Relaxed point defects in ZnHgSn2P4 (I-42m)

Each is one defect in a periodic cell, named by the atoms that it adds and removes. Nearby atoms may have rearranged, and its site needn't be the most stable one. Unless it was free, the lattice is the bulk crystal's, which may come from another functional.

One P vacancy (Hg6P23Sn12Zn6, charge -3), loosely relaxed in r2SCAN:
47
Lattice="2.8772 -8.6315 -5.775 2.8772 8.6315 -5.775 8.6315 -2.8772 5.775" pbc="T T T"
Sn 5.795 -2.839 -8.585
P 4.313 -4.265 -7.104
P 7.361 -1.531 -7.12
P 4.285 1.582 -7.145
Hg 5.762 -0.034 -5.824
Zn 2.921 2.898 -5.753
Zn 8.536 -3.007 -5.703
Hg 11.497 0.061 -5.722
Hg 4.815 -6.639 -5.647
P 7.071 -4.454 -4.464
P 13.187 -4.076 -4.379
P 9.976 -1.56 -4.388
P 4.251 -1.53 -4.398
P 7.295 1.53 -4.423
P 4.278 4.287 -4.366
Sn 5.543 -8.468 -3.067
Sn 3.099 -5.914 -3.072
Sn 8.585 -5.75 -2.894
Sn 5.773 -2.931 -2.895
Sn 2.959 0.025 -2.878
Sn 8.655 0.021 -2.903
Sn 5.781 2.869 -2.866
Sn 11.563 -2.813 -2.849
P 10.135 -10.09 -1.407
P 7.115 -7.154 -1.403
P 4.371 -4.37 -1.374
P 10.163 -4.377 -1.415
P 1.43 -1.382 -1.415
P 7.13 -1.339 -1.406
P 10.183 1.388 -1.38
P 7.148 4.413 -1.372
P 4.331 1.473 -1.312
Zn 0.093 0.078 -0.187
Zn 5.796 -5.726 -0.068
Zn 11.489 -5.781 -0.03
Hg 8.649 -2.858 0.003
Zn 5.754 0.045 -0.047
Hg 8.741 2.982 0.038
Hg 2.997 -2.818 0.076
P 10.17 -7.105 1.416
P 7.118 -4.385 1.384
P 4.456 -1.275 1.432
P 10.171 -1.336 1.407
P 7.163 1.425 1.352
Sn 8.673 -5.744 2.857
Sn 5.753 -2.835 2.866
Sn 8.661 0.079 2.899

One P vacancy (Hg6P23Sn12Zn6, charge -1), relaxed in r2SCAN:
47
Lattice="2.8772 -8.6315 -5.775 2.8772 8.6315 -5.775 8.6315 -2.8772 5.775" pbc="T T T"
Sn 5.81 -2.852 -8.603
P 4.321 1.585 -7.201
P 4.176 -4.194 -7.143
P 7.343 -1.509 -7.142
Hg 5.938 -5.528 -5.994
Hg 5.746 -0.019 -5.837
Zn 2.936 2.869 -5.798
Zn 8.625 -2.89 -5.739
Hg 11.467 0.108 -5.69
P 4.255 -1.51 -4.378
P 9.999 -1.521 -4.372
P 7.266 1.503 -4.4
P 4.248 4.242 -4.361
P 7.276 -4.245 -4.302
P 13.067 -4.189 -4.319
Sn 5.529 -8.52 -3.162
Sn 3.034 -5.931 -3.238
Sn 2.877 -0.008 -2.888
Sn 8.627 0.001 -2.879
Sn 5.784 2.871 -2.879
Sn 11.493 2.888 -2.884
Sn 8.601 -5.818 -2.803
Sn 5.702 -2.906 -2.813
Sn 11.519 -2.819 -2.815
P 10.1 -10.094 -1.371
P 7.043 -7.217 -1.425
P 4.314 -4.478 -1.434
P 10.134 -4.381 -1.368
P 1.42 -1.412 -1.355
P 7.119 -1.366 -1.364
P 10.153 1.36 -1.355
P 4.41 1.326 -1.346
P 7.132 4.389 -1.346
Zn 11.309 5.555 -0.25
Zn 5.753 -5.77 -0.068
Hg 8.606 -2.896 0.04
Zn 5.789 -0.036 0.049
Hg 8.672 2.899 0.035
Zn 11.446 -5.714 0.06
Hg 3.013 -2.923 0.075
P 10.118 -7.056 1.42
P 7.078 -4.417 1.387
P 4.437 -1.354 1.422
P 10.168 -1.36 1.374
P 7.134 1.38 1.4
Sn 5.747 -2.875 2.881
Sn 8.642 -0.011 2.878

One P vacancy (Hg6P23Sn12Zn6, charge -2, atomic moments summing to 0.6 μB), relaxed in r2SCAN:
47
Lattice="2.8772 -8.6315 -5.775 2.8772 8.6315 -5.775 8.6315 -2.8772 5.775" pbc="T T T"
Sn 5.794 -2.84 -8.603
P 4.293 1.559 -7.157
P 4.322 -4.275 -7.116
P 7.349 -1.518 -7.131
Hg 5.766 -0.033 -5.8
Zn 2.922 2.902 -5.767
Hg 4.818 -6.635 -5.66
Zn 8.541 -3.001 -5.705
Hg 11.508 0.01 -5.721
P 7.072 -4.447 -4.473
P 13.179 -4.088 -4.393
P 9.964 -1.558 -4.386
P 4.25 -1.535 -4.403
P 7.288 1.54 -4.412
P 4.27 4.274 -4.371
Sn 3.111 -5.906 -2.981
Sn 5.572 -8.413 -2.947
Sn 8.604 -5.73 -2.911
Sn 5.79 -2.915 -2.911
Sn 11.558 -2.827 -2.867
Sn 2.952 0.024 -2.898
Sn 8.645 0.024 -2.898
Sn 5.767 2.873 -2.857
P 10.137 -10.093 -1.428
P 7.161 -7.112 -1.364
P 4.399 -4.357 -1.367
P 10.172 -4.379 -1.409
P 1.43 -1.384 -1.43
P 7.123 -1.337 -1.397
P 10.184 1.386 -1.386
P 7.14 4.413 -1.371
P 4.316 1.458 -1.316
Zn 11.511 -5.79 -0.044
Zn 5.807 -5.712 -0.032
Hg 8.653 -2.855 -0.007
Zn 5.735 0.043 -0.045
Hg 8.735 2.971 0.029
Hg 2.944 -2.83 0.071
P 7.155 1.42 1.34
P 10.21 -7.154 1.397
P 7.133 -4.367 1.396
P 4.384 -1.254 1.412
P 10.174 -1.339 1.386
Sn 8.688 -5.768 2.856
Sn 5.725 -2.822 2.866
Sn 8.664 0.078 2.876
Zn 8.708 -2.811 5.581

One Hg vacancy (Hg5P24Sn12Zn6, charge -2), relaxed in r2SCAN:
47
Lattice="2.8772 -8.6315 -5.775 2.8772 8.6315 -5.775 8.6315 -2.8772 5.775" pbc="T T T"
Sn 5.812 -2.831 -8.614
Sn 8.588 -0.038 -8.61
Sn 5.716 2.834 -8.606
P 4.245 -4.217 -7.147
P 7.143 -1.376 -7.038
P 4.384 1.379 -7.033
Zn 8.585 -2.822 -5.852
Zn 2.927 2.817 -5.852
Hg 5.759 -5.754 -5.771
Hg 11.509 0.015 -5.751
Hg 5.751 5.729 -5.773
Zn 2.95 -2.812 -5.701
Zn 8.558 2.81 -5.732
P 4.394 -1.358 -4.511
P 7.11 1.364 -4.531
P 4.242 -7.268 -4.381
P 7.277 -4.217 -4.399
P 13.025 -4.239 -4.379
P 9.995 -1.531 -4.389
P 4.214 4.228 -4.387
Sn 8.579 0.039 -2.965
Sn 5.796 2.832 -2.959
Sn 8.631 -5.737 -2.883
Sn 5.704 -2.833 -2.944
Sn 2.928 -0.039 -2.949
Sn 11.556 -2.824 -2.835
P 10.153 -10.138 -1.386
P 7.112 -7.11 -1.38
P 4.404 -4.395 -1.396
P 10.171 -4.4 -1.372
P 1.378 -1.351 -1.394
P 7.116 -1.367 -1.402
P 10.143 1.338 -1.403
P 4.389 1.37 -1.401
P 7.103 4.388 -1.395
Hg 8.621 -2.885 -0.014
Zn 0.004 -0.002 0.003
Zn 5.749 -0.003 -0.028
Hg 8.646 2.883 -0.006
P 10.177 -7.101 1.395
P 7.09 -4.416 1.374
P 4.379 -1.352 1.387
P 10.151 -1.366 1.37
P 7.11 1.359 1.38
Sn 8.633 -5.753 2.889
Sn 5.75 -2.877 2.882
Sn 8.656 0.013 2.885

One Hg vacancy (Hg5P24Sn12Zn6, charge -1, atomic moments summing to 0.5 μB), relaxed in r2SCAN:
47
Lattice="2.8772 -8.6315 -5.775 2.8772 8.6315 -5.775 8.6315 -2.8772 5.775" pbc="T T T"
Sn 5.773 -2.852 -8.633
Sn 8.61 0 -8.636
Sn 5.744 2.854 -8.626
P 4.235 -4.224 -7.142
P 7.183 -1.415 -7.088
P 4.364 1.4 -7.071
Hg 5.766 -5.748 -5.767
Zn 8.601 -2.839 -5.786
Zn 2.913 2.821 -5.797
Hg 5.755 5.736 -5.78
Zn 2.952 -2.807 -5.687
Zn 8.555 2.811 -5.71
P 4.396 -1.357 -4.511
P 7.109 1.36 -4.53
P 4.239 -7.266 -4.396
P 7.266 -4.224 -4.385
P 13.021 -4.239 -4.398
P 10.01 -1.513 -4.389
P 4.229 4.236 -4.39
Sn 8.574 0.031 -2.959
Sn 5.785 2.821 -2.954
Sn 8.635 -5.739 -2.88
Sn 5.704 -2.823 -2.936
Sn 2.93 -0.038 -2.947
Sn 11.539 -2.852 -2.849
P 10.152 -10.139 -1.386
P 7.111 -7.1 -1.371
P 4.412 -4.394 -1.391
P 10.166 -4.404 -1.368
P 1.381 -1.352 -1.398
P 7.114 -1.362 -1.395
P 10.153 1.327 -1.408
P 4.385 1.366 -1.395
P 7.089 4.398 -1.404
Hg 8.641 -8.608 0.012
Hg 8.615 -2.886 -0.009
Zn 0.007 -0.002 -0.004
Zn 5.75 0.001 -0.017
Hg 8.639 2.875 -0.002
P 10.173 -7.104 1.389
P 7.09 -4.418 1.378
P 4.375 -1.356 1.382
P 10.141 -1.377 1.378
P 7.109 1.36 1.382
Sn 8.64 -5.75 2.885
Sn 5.756 -2.871 2.878
Sn 8.651 0.011 2.886

One Zn vacancy (Hg6P24Sn12Zn5, charge -2), relaxed in r2SCAN:
47
Lattice="2.8772 -8.6315 -5.775 2.8772 8.6315 -5.775 8.6315 -2.8772 5.775" pbc="T T T"
Sn 5.703 -2.851 -8.695
P 7.276 -1.533 -7.173
P 4.232 1.522 -7.167
P 4.25 -4.267 -7.15
Zn 8.636 -2.889 -5.788
Hg 5.754 -0.007 -5.808
Hg 5.667 -5.856 -5.667
P 4.073 -7.437 -4.48
P 13.184 -4.08 -4.464
P 7.253 -4.26 -4.406
P 4.236 -1.522 -4.396
P 10.005 -1.526 -4.392
P 7.26 1.513 -4.395
P 4.246 4.263 -4.403
Sn 5.713 -8.595 -2.936
Sn 2.917 -5.795 -2.935
Sn 8.632 -5.758 -2.882
Sn 5.76 -2.878 -2.889
Sn 11.552 -2.921 -2.921
Sn 2.846 -0.038 -2.857
Sn 8.659 0.012 -2.889
Sn 5.749 2.897 -2.882
P 7.123 -7.138 -1.375
P 4.386 -4.385 -1.378
P 10.152 -4.392 -1.374
P 7.132 -1.356 -1.382
P 4.385 1.369 -1.382
P 10.145 1.392 -1.368
P 7.142 4.384 -1.372
P 10.296 -10.299 -1.304
P 1.23 -1.215 -1.309
Hg 8.71 -8.731 -0.109
Hg 2.802 -2.79 -0.106
Zn 5.76 -5.752 -0.004
Zn 11.508 -5.789 -0.005
Hg 8.634 -2.882 0.036
Zn 5.754 0.011 -0.003
Zn 11.511 0.01 -0.007
Hg 8.721 2.97 0.132
P 10.13 -7.144 1.375
P 7.109 -4.402 1.404
P 4.383 -1.36 1.372
P 10.157 -1.351 1.393
P 7.134 1.375 1.38
Sn 8.689 -5.72 2.921
Sn 5.786 -2.825 2.92
Sn 8.595 -0.039 2.929

One Zn vacancy (Hg6P24Sn12Zn5, charge -1, atomic moments summing to 0.5 μB), relaxed in r2SCAN:
47
Lattice="2.8772 -8.6315 -5.775 2.8772 8.6315 -5.775 8.6315 -2.8772 5.775" pbc="T T T"
Sn 5.703 -2.845 -8.68
P 7.273 -1.53 -7.162
P 4.231 1.519 -7.161
P 4.254 -4.269 -7.142
Zn 8.633 -2.897 -5.796
Hg 11.581 -0.097 -5.794
Hg 5.751 -0.008 -5.798
Zn 8.628 2.87 -5.779
Hg 5.667 -5.848 -5.647
P 4.079 -7.434 -4.475
P 7.255 -4.261 -4.405
P 13.187 -4.081 -4.45
P 9.998 -1.551 -4.388
P 4.226 -1.524 -4.396
P 7.258 1.511 -4.399
P 4.224 4.258 -4.392
Sn 5.705 -8.601 -2.926
Sn 2.916 -5.809 -2.922
Sn 8.64 -5.758 -2.888
Sn 5.764 -2.871 -2.895
Sn 11.555 -2.923 -2.91
Sn 2.859 0.007 -2.887
Sn 8.657 0.012 -2.895
Sn 5.754 2.897 -2.885
P 7.138 -7.153 -1.378
P 4.369 -4.368 -1.381
P 10.153 -4.398 -1.376
P 7.134 -1.355 -1.388
P 1.219 -1.208 -1.358
P 4.378 1.384 -1.378
P 10.132 1.393 -1.369
P 7.145 4.374 -1.368
P 10.314 -10.322 -1.344
Zn 11.509 -5.786 -0.009
Hg 8.64 -2.877 0.014
Hg 2.808 -2.793 -0.014
Zn 5.761 0.021 -0.023
Zn 11.513 0.021 -0.02
Hg 8.726 2.974 0.153
P 10.153 -7.138 1.384
P 7.11 -4.4 1.368
P 4.4 -1.333 1.377
P 10.155 -1.344 1.364
P 7.135 1.368 1.377
Sn 8.641 -5.737 2.895
Sn 5.771 -2.867 2.895
Sn 8.626 -0.024 2.907

One Sn vacancy (Hg6P24Sn11Zn6, charge -4), relaxed in r2SCAN:
47
Lattice="2.8772 -8.6315 -5.775 2.8772 8.6315 -5.775 8.6315 -2.8772 5.775" pbc="T T T"
Sn 5.752 -2.884 -8.654
P 4.358 1.69 -7.34
P 7.265 -1.504 -7.155
P 4.232 -4.232 -7.115
Hg 5.607 0.087 -5.887
Zn 8.625 -2.862 -5.767
Zn 2.98 -8.602 -5.71
Hg 5.643 -5.871 -5.632
P 7.254 -4.233 -4.395
P 13.012 -4.222 -4.369
P 4.268 -1.52 -4.387
P 10.017 -1.503 -4.401
P 7.266 1.523 -4.445
P 4.229 4.237 -4.423
P 4.092 -7.203 -4.207
Sn 5.69 -8.602 -2.98
Sn 8.603 -5.755 -2.872
Sn 2.891 -0.024 -2.879
Sn 8.642 0.025 -2.919
Sn 5.755 2.876 -2.923
Sn 5.69 -2.957 -2.8
Sn 11.559 -2.784 -2.791
P 4.255 -4.573 -1.601
P 7.104 -7.157 -1.389
P 10.149 -4.398 -1.39
P 1.365 -1.375 -1.373
P 7.13 -1.344 -1.404
P 4.388 1.387 -1.371
P 10.168 1.383 -1.406
P 7.116 4.393 -1.385
P 10.148 -10.15 -1.33
Zn 5.695 -5.668 -0.124
Hg 3.002 -2.989 -0.136
Zn 11.553 -0.083 -0.096
Hg 8.621 -2.884 0.007
Zn 5.749 -0.019 -0.005
Hg 8.66 2.872 0.012
Hg 8.731 -8.458 0.123
Zn 11.411 -5.785 0.088
P 7.085 -4.406 1.374
P 4.382 -1.395 1.375
P 10.158 -1.353 1.389
P 7.114 1.351 1.398
P 10.313 -7.201 1.583
Sn 8.715 -5.781 2.791
Sn 5.778 -2.861 2.889
Sn 8.637 -0.009 2.929

One Sn vacancy (Hg6P24Sn11Zn6, charge -3, atomic moments summing to 0.5 μB), relaxed in r2SCAN:
47
Lattice="2.8772 -8.6315 -5.775 2.8772 8.6315 -5.775 8.6315 -2.8772 5.775" pbc="T T T"
Zn 5.793 0.004 -11.496
Sn 5.757 -2.884 -8.66
P 4.388 1.697 -7.387
P 4.242 -4.238 -7.127
P 7.246 -1.503 -7.137
Hg 5.584 0.107 -5.874
Zn 2.947 2.793 -5.878
Zn 8.627 -2.86 -5.766
Hg 5.689 -5.829 -5.657
P 7.264 -4.226 -4.384
P 12.996 -4.238 -4.367
P 4.271 -1.513 -4.374
P 10.01 -1.507 -4.396
P 7.25 1.53 -4.434
P 4.233 4.232 -4.423
P 4.149 -7.24 -4.297
Sn 5.695 -8.603 -2.918
Sn 8.62 -5.751 -2.871
Sn 2.886 -0.018 -2.878
Sn 8.629 0.021 -2.924
Sn 5.75 2.881 -2.909
Sn 5.697 -2.953 -2.798
Sn 11.556 -2.788 -2.792
P 4.254 -4.584 -1.613
P 7.109 -7.132 -1.372
P 10.153 -4.398 -1.374
P 1.378 -1.377 -1.351
P 7.124 -1.345 -1.395
P 4.39 1.376 -1.363
P 10.164 1.367 -1.405
P 7.113 4.392 -1.378
P 10.134 -10.148 -1.346
Zn 5.689 -5.663 -0.094
Hg 3.008 -3.001 -0.112
Hg 8.625 -2.876 0.005
Zn 5.746 -0.022 0.006
Hg 8.652 2.859 0.006
Hg 8.713 -8.488 0.125
Zn 11.459 -5.771 0.066
P 7.091 -4.395 1.378
P 4.358 -1.385 1.377
P 10.17 -1.356 1.38
P 7.112 1.346 1.4
P 10.282 -7.166 1.528
Sn 8.696 -5.779 2.825
Sn 5.761 -2.865 2.891
Sn 8.642 -0.013 2.915

One interstitial P atom (Hg6P25Sn12Zn6, charge +1), loosely relaxed in r2SCAN:
49
Lattice="2.8772 -8.6315 -5.775 2.8772 8.6315 -5.775 8.6315 -2.8772 5.775" pbc="T T T"
Zn 5.717 -0.089 -11.424
Sn 5.779 -2.906 -8.619
Sn 5.741 2.931 -8.612
Sn 8.551 0.091 -8.435
P 7.25 -1.557 -7.064
P 4.239 1.526 -7.146
P 4.379 -4.26 -7.003
Zn 8.634 -2.944 -5.761
Hg 5.733 0.014 -5.775
Zn 2.923 2.931 -5.783
Hg 5.77 -5.931 -5.631
P 10.08 -1.579 -4.495
P 4.195 -1.495 -4.452
P 7.265 1.54 -4.45
P 4.3 4.347 -4.452
P 12.954 -4.371 -4.351
P 7.288 -4.35 -4.429
P 4.184 -7.32 -4.283
P 10.004 -7.233 -3.987
Sn 5.727 -2.935 -3.076
Sn 8.745 0.004 -3.085
Sn 2.797 0.011 -2.996
Sn 5.747 2.908 -2.974
Sn 11.517 -2.886 -2.875
Sn 11.504 2.914 -2.852
Sn 8.554 -5.63 -2.681
Sn 8.632 5.664 -2.648
P 7.307 -1.537 -1.768
P 4.289 1.418 -1.55
P 4.443 -4.326 -1.388
P 1.356 -1.293 -1.367
P 10.141 1.325 -1.414
P 10.16 -4.321 -1.284
P 7.068 4.238 -1.284
P 10.186 -10.179 -1.235
P 7.115 -7.068 -1.207
Zn 5.814 -0.082 -0.908
Hg 2.965 -2.744 -0.084
Hg 8.714 -8.6 0.043
Zn 11.517 -5.771 -0.028
Hg 8.555 2.675 0.023
Zn 5.743 -5.662 0.057
Hg 8.577 -2.792 0.096
P 6.306 -0.543 1.244
P 10.159 -7.062 1.419
P 10.115 -1.243 1.368
P 7.094 -4.328 1.456
P 4.344 -1.361 1.737
Sn 8.74 -0.022 3.12

One interstitial P atom (Hg6P25Sn12Zn6, charge +3), relaxed in r2SCAN:
49
Lattice="2.8772 -8.6315 -5.775 2.8772 8.6315 -5.775 8.6315 -2.8772 5.775" pbc="T T T"
Sn 5.706 -2.94 -8.755
Sn 8.612 -0.295 -8.664
Sn 5.463 2.888 -8.71
P 4.161 -4.234 -7.225
P 4.143 1.459 -7.16
P 7.157 -1.648 -7.145
Hg 5.712 -5.806 -6.155
Zn 8.602 -2.958 -5.87
Hg 5.728 -0.002 -5.85
Hg 11.478 -0.167 -5.663
Zn 8.6 2.844 -5.672
Hg 5.617 5.805 -5.683
P 4.199 -1.495 -4.465
P 13.043 -4.215 -4.443
P 9.86 -1.618 -4.389
P 7.227 1.449 -4.434
P 4.209 4.155 -4.448
P 4.334 -7.176 -4.249
P 7.094 -4.416 -4.242
P 5.698 -5.811 -2.958
Sn 2.858 0.006 -2.964
Sn 8.832 -5.794 -2.88
Sn 11.481 -2.922 -2.928
Sn 5.735 -2.663 -2.885
Sn 8.616 0.014 -2.893
Sn 5.751 2.835 -2.937
Sn 11.45 2.891 -2.909
Sn 8.614 5.685 -2.886
P 7.007 -7.104 -1.553
P 4.422 -4.487 -1.571
P 10.104 -10.14 -1.407
P 1.382 -1.368 -1.434
P 4.423 1.283 -1.444
P 10.15 1.35 -1.408
P 7.097 4.315 -1.394
P 10.175 -4.377 -1.34
P 7.139 -1.309 -1.337
Zn 11.507 -5.786 -0.012
Hg 8.598 -2.899 -0.031
Zn 5.738 0.008 0.016
Zn 11.444 -0.039 -0.037
Hg 8.671 2.868 -0.039
P 10.015 -7.068 1.277
P 7.096 -4.393 1.35
P 4.439 -1.452 1.329
P 10.104 -1.388 1.34
P 7.16 1.338 1.316
Sn 8.607 -0.041 2.831
Zn 8.595 -2.909 5.66

One interstitial P atom (Hg6P25Sn12Zn6, charge -1), relaxed in r2SCAN:
49
Lattice="2.8772 -8.6315 -5.775 2.8772 8.6315 -5.775 8.6315 -2.8772 5.775" pbc="T T T"
Sn 5.515 -3.046 -8.818
Sn 8.583 -0.041 -8.643
P 7.158 -1.607 -7.268
P 4.191 -4.357 -7.095
P 4.308 1.531 -7.092
Hg 5.895 -5.713 -5.808
Zn 2.894 -2.907 -5.782
Zn 8.571 -2.75 -5.814
Hg 5.818 -0.066 -5.823
Zn 2.961 2.76 -5.69
Hg 5.77 5.682 -5.747
P 4.356 -7.184 -4.403
P 7.341 -4.198 -4.424
P 4.289 -1.571 -4.414
P 9.979 -1.459 -4.398
P 7.302 1.477 -4.414
P 4.264 4.179 -4.378
P 13.215 -3.824 -4.164
Sn 8.664 -5.812 -2.973
Sn 2.887 -5.77 -2.909
Sn 5.754 -2.963 -2.92
Sn 2.886 -0.157 -2.881
Sn 8.536 -0.083 -2.889
Sn 5.744 2.777 -2.926
Sn 11.455 -2.74 -2.788
Sn 11.409 2.799 -2.832
P 6.97 4.535 -1.524
P 7.129 -7.149 -1.398
P 4.398 -4.437 -1.383
P 10.177 -4.442 -1.413
P 7.105 -1.498 -1.379
P 4.399 1.28 -1.396
P 10.093 -10.263 -1.289
P 1.354 -1.445 -1.336
P 10.087 1.113 -1.263
Zn 5.747 -0.107 -0.096
Hg 8.67 -8.583 0.023
Zn 5.781 -5.785 -0.031
Hg 8.684 -2.961 0.009
Zn 0.178 0.08 -0.022
Hg 8.646 3.961 0.061
P 9.187 1.627 0.685
P 4.363 -1.332 1.345
P 10.169 -7.098 1.413
P 7.099 -4.406 1.375
P 10.195 -1.479 1.431
P 7.203 1.071 1.385
Sn 5.737 -2.85 2.802
Sn 8.653 -0.23 3.005

One interstitial P atom (Hg6P25Sn12Zn6, charge -3), loosely relaxed in r2SCAN:
49
Lattice="2.8772 -8.6315 -5.775 2.8772 8.6315 -5.775 8.6315 -2.8772 5.775" pbc="T T T"
Sn 5.363 -3.464 -8.918
Sn 8.536 -0.056 -8.598
P 7.138 -1.703 -7.365
P 4.508 1.459 -7.402
P 4.018 -4.297 -6.827
Zn 3.336 2.805 -6.024
Zn 8.556 -2.753 -5.859
Hg 5.945 -0.094 -5.87
Hg 5.838 -5.704 -5.778
Zn 2.9 8.6 -5.762
Hg 11.427 0.15 -5.642
P 4.348 -7.297 -4.462
P 4.445 4.16 -4.518
P 13.068 -4.284 -4.412
P 7.233 -4.091 -4.405
P 9.947 -1.479 -4.37
P 4.306 -1.427 -4.369
P 7.359 1.469 -4.37
Sn 3.02 -5.691 -3.085
Sn 11.561 -2.875 -2.991
Sn 5.812 2.824 -2.959
Sn 8.498 -5.634 -2.89
Sn 5.759 -2.798 -2.852
Sn 2.931 0.031 -2.874
Sn 11.38 2.83 -2.851
Sn 8.55 5.797 -2.921
Sn 8.687 0.01 -2.774
Sn 11.097 -8.481 -2.511
P 10.162 -4.368 -1.47
P 7.05 -7.073 -1.372
P 4.404 -4.353 -1.406
P 1.327 -1.323 -1.431
P 4.436 1.412 -1.376
P 7.014 4.437 -1.443
P 7.111 -1.308 -1.298
P 9.941 -10.243 -1.194
P 10.156 1.304 -1.132
Zn 5.74 -5.703 0.012
Hg 8.634 -2.931 -0.024
Hg 2.899 -2.748 -0.048
Hg 8.541 3.103 -0.046
Zn 11.459 -5.567 0.084
Zn 5.777 0.103 0.073
P 10.598 -1.635 0.957
P 9.606 0.218 1.261
P 10.153 -6.995 1.399
P 7.082 -4.312 1.398
P 4.372 -1.25 1.399
P 7.001 1.537 1.477

One interstitial P atom (Hg6P25Sn12Zn6, charge +2, atomic moments summing to 0.6 μB), loosely relaxed in r2SCAN:
49
Lattice="2.8772 -8.6315 -5.775 2.8772 8.6315 -5.775 8.6315 -2.8772 5.775" pbc="T T T"
Zn 5.714 -0.074 -11.44
Sn 5.778 -2.884 -8.628
Sn 5.735 2.908 -8.612
Sn 8.56 0.096 -8.466
P 7.258 -1.537 -7.082
P 4.237 1.515 -7.136
P 4.348 -4.241 -7.035
Zn 2.881 -2.897 -5.78
Zn 8.624 -2.901 -5.75
Hg 5.741 0.016 -5.769
Zn 2.934 2.922 -5.781
Zn 8.627 2.939 -5.706
Hg 5.725 -5.853 -5.607
P 10.045 -1.56 -4.451
P 7.278 -4.295 -4.414
P 4.207 -1.496 -4.439
P 7.256 1.534 -4.425
P 4.289 4.346 -4.442
P 4.184 -7.316 -4.299
P 12.954 -4.338 -4.349
Sn 5.705 -2.927 -3.023
Sn 2.809 0.007 -2.979
Sn 8.721 0.023 -3.028
Sn 5.75 2.928 -2.966
Sn 11.508 -2.878 -2.866
Sn 8.539 -5.658 -2.719
Sn 8.658 5.652 -2.669
P 7.302 -1.55 -1.658
P 4.269 1.46 -1.525
P 4.442 -4.368 -1.376
P 1.354 -1.288 -1.363
P 10.163 1.327 -1.399
P 10.164 -4.368 -1.319
P 7.052 4.287 -1.283
P 10.177 -10.162 -1.243
P 7.118 -7.083 -1.225
Zn 5.777 -0.051 -0.924
Hg 2.921 -2.806 -0.135
Hg 8.621 2.763 -0.04
Hg 8.687 -8.61 0.064
Hg 8.658 -2.888 0.118
P 6.366 -0.61 1.279
P 10.161 -7.082 1.421
P 10.136 -1.268 1.36
P 7.108 -4.361 1.454
P 4.355 -1.36 1.661
P 7.112 1.383 1.683
Sn 8.647 -5.732 2.924
Sn 8.758 -0.038 3.091

One interstitial Sn atom (Hg6P24Sn13Zn6, charge +4), relaxed in r2SCAN:
49
Lattice="2.8772 -8.6315 -5.775 2.8772 8.6315 -5.775 8.6315 -2.8772 5.775" pbc="T T T"
Sn 8.633 -0.009 -8.641
Sn 6.052 -2.848 -8.534
P 4.213 -4.257 -7.282
P 7.378 -1.447 -6.99
P 4.329 1.66 -6.997
Hg 11.498 -0.002 -5.777
Zn 8.575 2.889 -5.765
Zn 2.865 -2.895 -5.73
Hg 5.775 0.037 -5.724
Hg 5.765 -6.012 -5.615
Zn 8.642 -2.885 -5.636
Zn 2.926 2.95 -5.634
P 7.161 -4.26 -4.456
P 4.248 -1.514 -4.456
P 10.006 -1.485 -4.373
P 7.269 1.549 -4.359
P 4.333 4.328 -4.402
P 4.109 -7.371 -4.334
P 13.15 -4.117 -4.15
Sn 11.506 -5.762 -3.236
Sn 2.888 -5.695 -2.864
Sn 5.715 -2.864 -2.922
Sn 2.886 -0.056 -2.933
Sn 8.636 0.023 -2.909
Sn 5.737 2.889 -2.903
Sn 8.333 -5.779 -2.846
Sn 11.552 -2.564 -2.747
P 10.156 -4.415 -1.514
P 4.425 -4.369 -1.385
P 1.406 -1.401 -1.403
P 7.135 -1.378 -1.448
P 10.278 1.282 -1.405
P 4.347 1.375 -1.448
P 7.016 4.503 -1.401
P 10.052 -10.255 -1.299
P 7.027 -7.166 -1.276
Hg 8.671 2.914 -0.713
Zn 5.711 -0.032 -0.19
Hg 2.98 -2.824 -0.028
Hg 8.463 -2.77 0.151
P 10.139 -7.154 1.34
P 10.189 -1.405 1.332
P 7.097 -4.441 1.38
P 4.437 -1.276 1.367
P 7.005 1.254 1.514
Sn 8.692 -5.754 2.843
Sn 5.729 -2.868 2.828
Sn 8.6 -0.298 2.933
Zn 8.661 -2.944 5.657

One interstitial Sn atom (Hg6P24Sn13Zn6, charge +2), loosely relaxed in r2SCAN:
49
Lattice="2.8772 -8.6315 -5.775 2.8772 8.6315 -5.775 8.6315 -2.8772 5.775" pbc="T T T"
Sn 5.794 -2.82 -8.629
Sn 8.594 0.056 -8.615
Sn 5.725 2.905 -8.625
P 7.272 -1.464 -7.103
P 4.214 1.531 -7.128
P 4.321 -4.063 -6.978
Zn 2.89 -8.593 -5.766
Hg 5.757 0.051 -5.783
Hg 5.737 -5.75 -5.713
Zn 8.564 -2.836 -5.711
Hg 5.679 5.742 -5.683
Zn 2.856 -2.834 -5.597
P 4.205 -7.236 -4.355
P 13.078 -4.25 -4.436
P 7.222 -4.204 -4.356
P 9.995 -1.508 -4.395
P 4.196 -1.39 -4.378
P 7.234 1.604 -4.421
P 4.182 4.205 -4.343
Sn 11.623 -2.841 -2.975
Sn 8.671 0.13 -2.988
Sn 8.591 -5.796 -2.949
Sn 5.602 -2.883 -2.948
Sn 2.848 0.003 -2.777
Sn 5.692 2.849 -2.836
Sn 11.513 2.884 -2.82
Sn 8.427 5.678 -2.657
P 10.34 -4.552 -1.552
P 6.967 -1.198 -1.564
P 7.109 -7.067 -1.35
P 10.138 -10.133 -1.335
P 4.332 -4.339 -1.34
P 1.344 -1.364 -1.314
P 4.355 1.347 -1.288
P 10.117 1.38 -1.345
Hg 8.686 -2.907 -1.207
P 6.969 4.298 -1.202
Hg 8.61 -8.601 -0.009
Zn 5.734 -5.687 -0.036
Zn 11.469 0.002 -0.009
Zn 5.657 0.014 0.141
Hg 8.633 2.87 0.069
Sn 7.652 -1.881 1.221
P 10.102 -7.108 1.42
P 7.143 1.341 1.43
P 7.023 -4.406 1.528
P 4.317 -1.407 1.487
P 10.16 -1.244 1.559
Sn 8.703 0.219 3.143
